Relaxed surfaces of Mo2Ge2C (P63/mmc)

Miller indices refer to the conventional cell with roughly a = 3.1 Å, c = 17.9 Å. A slab's termination, or an adsorbate's site, needn't be the most stable one. Unless it was free, the lattice is the bulk crystal's, which may come from another functional.

A (0001) slab (2 C, 4 Ge and 4 Mo atoms), relaxed in RPBE:
10
Lattice="3.1958 0 0 -1.5979 2.7677 0 0 0 29.1959" pbc="T T F"
Ge 1.598 0.923 7.014
Mo 0 1.845 9.23
C 0 0 10.299
Mo 1.598 0.923 11.456
Ge 0 1.845 13.356
Ge 0 1.845 15.84
Mo 1.598 0.923 17.74
C 0 0 18.897
Mo 0 1.845 19.966
Ge 1.598 0.923 22.182

A (0001) slab with H added as an adsorbate (8 C, 16 Ge, 1 H and 16 Mo atoms), relaxed in RPBE with the first 20 atoms held:
41
Lattice="6.3916 0 0 -3.1958 5.5353 0 0 0 29.1959" pbc="T T F"
Ge 1.598 0.923 5.764
Ge 4.794 0.923 5.764
Ge 0 3.69 5.764
Ge 3.196 3.69 5.764
Mo 0 1.845 7.98
Mo 3.196 1.845 7.98
Mo -1.598 4.613 7.98
Mo 1.598 4.613 7.98
C 0 0 9.049
C 3.196 0 9.049
C -1.598 2.768 9.049
C 1.598 2.768 9.049
Mo 1.598 0.923 10.206
Mo 4.794 0.923 10.206
Mo 0 3.69 10.206
Mo 3.196 3.69 10.206
Ge 0 1.845 12.106
Ge 3.196 1.845 12.106
Ge -1.598 4.613 12.106
Ge 1.598 4.613 12.106
Ge 0.001 1.844 14.575
Ge 3.195 1.844 14.575
Ge -1.598 4.614 14.575
Ge 1.598 4.613 14.577
Mo 1.598 0.923 16.469
Mo 4.794 0.932 16.486
Mo -0.008 3.685 16.486
Mo 3.204 3.685 16.486
C 0.01 0.006 17.628
C 3.186 0.006 17.628
C 1.598 2.756 17.628
C -1.598 2.768 17.653
Mo 0.005 1.842 18.732
Mo 3.191 1.842 18.732
Mo -1.598 4.618 18.732
Mo 1.598 4.613 18.664
Ge 1.598 0.923 20.67
Ge 4.794 0.844 20.889
Ge 0.068 3.729 20.889
Ge 3.128 3.729 20.889
H 1.598 0.923 22.214

A (0001) slab with H added as an adsorbate (8 C, 16 Ge, 1 H and 16 Mo atoms), relaxed in RPBE with the first 20 atoms held:
41
Lattice="6.3916 0 0 -3.1958 5.5353 0 0 0 29.1959" pbc="T T F"
Ge 1.598 0.923 5.764
Ge 4.794 0.923 5.764
Ge 0 3.69 5.764
Ge 3.196 3.69 5.764
Mo 0 1.845 7.98
Mo 3.196 1.845 7.98
Mo -1.598 4.613 7.98
Mo 1.598 4.613 7.98
C 0 0 9.049
C 3.196 0 9.049
C -1.598 2.768 9.049
C 1.598 2.768 9.049
Mo 1.598 0.923 10.206
Mo 4.794 0.923 10.206
Mo 0 3.69 10.206
Mo 3.196 3.69 10.206
Ge 0 1.845 12.106
Ge 3.196 1.845 12.106
Ge -1.598 4.613 12.106
Ge 1.598 4.613 12.106
Ge 0 1.845 14.572
Ge 3.196 1.847 14.579
Ge -1.599 4.612 14.579
Ge 1.599 4.612 14.579
Mo 1.585 0.93 16.481
Mo 4.807 0.93 16.481
Mo 0 3.675 16.481
Mo 3.196 3.69 16.483
C 0 0.009 17.639
C 3.196 0 17.618
C -1.59 2.763 17.639
C 1.59 2.763 17.639
Mo 3.196 1.84 18.695
Mo -1.593 4.615 18.695
Mo 1.593 4.615 18.695
Mo 0 1.845 18.752
H 0 1.845 20.569
Ge 1.773 0.822 20.936
Ge 4.619 0.822 20.936
Ge 3.196 3.69 20.867
Ge 0 3.892 20.936

A (0001) slab with N added as an adsorbate (8 C, 16 Ge, 16 Mo and 1 N atoms), relaxed in RPBE with the first 20 atoms held:
41
Lattice="6.3916 0 0 -3.1958 5.5353 0 0 0 29.1959" pbc="T T F"
Ge 1.598 0.923 5.764
Ge 4.794 0.923 5.764
Ge 0 3.69 5.764
Ge 3.196 3.69 5.764
Mo 0 1.845 7.98
Mo 3.196 1.845 7.98
Mo -1.598 4.613 7.98
Mo 1.598 4.613 7.98
C 0 0 9.049
C 3.196 0 9.049
C -1.598 2.768 9.049
C 1.598 2.768 9.049
Mo 1.598 0.923 10.206
Mo 4.794 0.923 10.206
Mo 0 3.69 10.206
Mo 3.196 3.69 10.206
Ge 0 1.845 12.106
Ge 3.196 1.845 12.106
Ge -1.598 4.613 12.106
Ge 1.598 4.613 12.106
Ge 0 1.845 14.576
Ge 3.196 1.85 14.576
Ge -1.602 4.61 14.576
Ge 1.602 4.61 14.576
Mo 1.62 0.91 16.456
Mo 4.772 0.91 16.456
Mo 0 3.716 16.456
Mo 3.196 3.69 16.465
C 0 0.018 17.624
C 3.196 0 17.643
C -1.582 2.759 17.624
C 1.582 2.759 17.624
Mo 0 1.845 18.677
Mo 3.196 1.874 18.686
Mo -1.623 4.598 18.686
Mo 1.623 4.598 18.686
N 0 1.845 20.75
Ge 3.196 3.69 20.862
Ge 1.709 0.858 20.978
Ge 4.683 0.858 20.978
Ge 0 3.818 20.978
